Relaxed structures: F-43m GaP(110) on Cc Ga2Se3(010)

2 cells of GaP(110) on 1 of Ga2Se3(010), with [1-12] along [001]; the film is strained by +1.2% and −0.3% in the plane and +0.0% along its normal. The learned potential PET-MAD placed the film on the substrate, for up to three pairs of terminations. DFT then relaxed up to 6 Å on each side of the interface, with the rest of the substrate held and the rest of the film rigid, and the same atoms of each slab alone.

The interface (36 Ga, 20 P and 24 Se atoms), relaxed in r2SCAN+rVV10:
80
Lattice="6.6577 0 0 -2.1419 6.3271 0 0 0 56" pbc="T T F"
Se 2.2 5.337 7.537
Se 0.116 2.292 7.69
Ga 6.29 0.073 8.145
Se 3.291 2.235 9.522
Ga 5.602 2.98 9.625
Ga 1.281 6.078 9.606
Se -1.085 5.409 9.81
Ga 2.27 3.164 11.548
Se 0.042 2.112 11.639
Se 2.345 5.493 11.621
Se 3.365 2.11 13.482
Ga 5.58 3.166 13.547
Se -0.95 5.497 13.502
Se 2.21 5.426 15.364
Ga 4.553 6.135 15.44
Ga 2.296 2.971 15.511
Se -0.048 2.263 15.587
Ga 3.322 0.002 17.404
Se 3.45 2.333 17.449
Se -1.035 5.274 17.469
Se 0.121 2.333 19.335
Se 2.294 5.274 19.315
Ga 6.651 0.002 19.379
Se 3.281 2.263 21.197
Ga 5.624 2.971 21.272
Ga 1.225 6.135 21.344
Se -1.119 5.426 21.419
Ga 2.251 3.166 23.237
Se 0.036 2.11 23.301
Se 2.379 5.497 23.281
Se -0.948 5.513 25.146
Se 3.369 2.129 25.171
Ga -1.063 3.187 25.204
Se 2.238 5.462 27.041
Ga -2.046 6.13 27.124
Se -0.049 2.27 27.239
Ga 2.26 3.026 27.158
Se 3.507 2.281 29.075
Se -1.022 5.264 29.124
Ga 1.222 6.175 29.172
P -0.049 2.307 30.825
P 2.357 5.374 31.032
Ga 0.026 0.017 31.117
Ga 2.139 2.99 31.104
P 3.427 2.228 32.915
Ga -0.977 2.985 32.853
P -0.992 5.364 32.928
Ga 1.209 6.197 32.942
P 0.075 2.224 34.831
Ga 2.3 3.012 34.839
P 2.343 5.381 34.838
Ga -2.092 6.188 34.844
P 3.411 2.219 36.758
Ga 5.634 3.016 36.758
P -0.989 5.382 36.758
Ga 1.234 6.18 36.758
P 0.082 2.219 38.679
Ga 2.305 3.016 38.679
P 2.34 5.382 38.679
Ga 4.563 6.18 38.679
P 3.411 2.219 40.601
Ga 5.634 3.016 40.601
P -0.989 5.382 40.601
Ga 1.234 6.18 40.601
P 0.082 2.219 42.522
Ga 2.305 3.016 42.522
P 2.34 5.382 42.522
Ga 4.563 6.18 42.522
Ga 5.624 3.026 44.419
Ga 1.224 6.189 44.419
P 3.395 2.231 44.455
P -1.005 5.395 44.455
P 0.083 2.22 46.347
P 2.341 5.383 46.347
Ga 2.307 3.018 46.429
Ga -2.093 6.181 46.429
Ga 3.065 0.073 47.883
Ga 5.323 3.237 47.883
P 3.28 2.309 48.478
P -1.12 5.473 48.478

The strained slab of F-43m GaP(110) alone (20 Ga and 20 P atoms), relaxed in r2SCAN+rVV10:
40
Lattice="6.6577 0 0 -2.1419 6.3271 0 0 0 30.72" pbc="T T F"
P -0.048 2.31 6.523
P 2.212 5.471 6.521
Ga 6.398 0.072 7.118
Ga 1.996 3.236 7.119
Ga 5.636 3.015 8.571
Ga 1.238 6.179 8.571
P 3.413 2.216 8.652
P -0.984 5.381 8.653
P 0.068 2.229 10.544
P 2.327 5.394 10.544
Ga 2.298 3.025 10.582
Ga 4.557 6.188 10.581
P 3.415 2.216 12.478
Ga -1.02 3.014 12.478
P -0.985 5.38 12.478
Ga 1.238 6.177 12.478
P 0.086 2.216 14.4
Ga 2.309 3.014 14.4
P 2.344 5.38 14.4
Ga -2.091 6.177 14.4
P 3.415 2.216 16.321
Ga -1.02 3.014 16.321
P -0.985 5.38 16.321
Ga 1.238 6.177 16.321
P 0.086 2.216 18.243
Ga 2.309 3.014 18.242
P 2.344 5.38 18.243
Ga -2.091 6.177 18.242
Ga 5.628 3.023 20.139
Ga 1.228 6.187 20.139
P 3.399 2.229 20.175
P -1.001 5.392 20.175
P 0.087 2.217 22.068
Ga 2.31 3.015 22.149
P 2.345 5.38 22.068
Ga -2.089 6.179 22.149
Ga 3.069 0.071 23.603
Ga 5.327 3.234 23.603
P 3.284 2.307 24.199
P -1.116 5.47 24.199
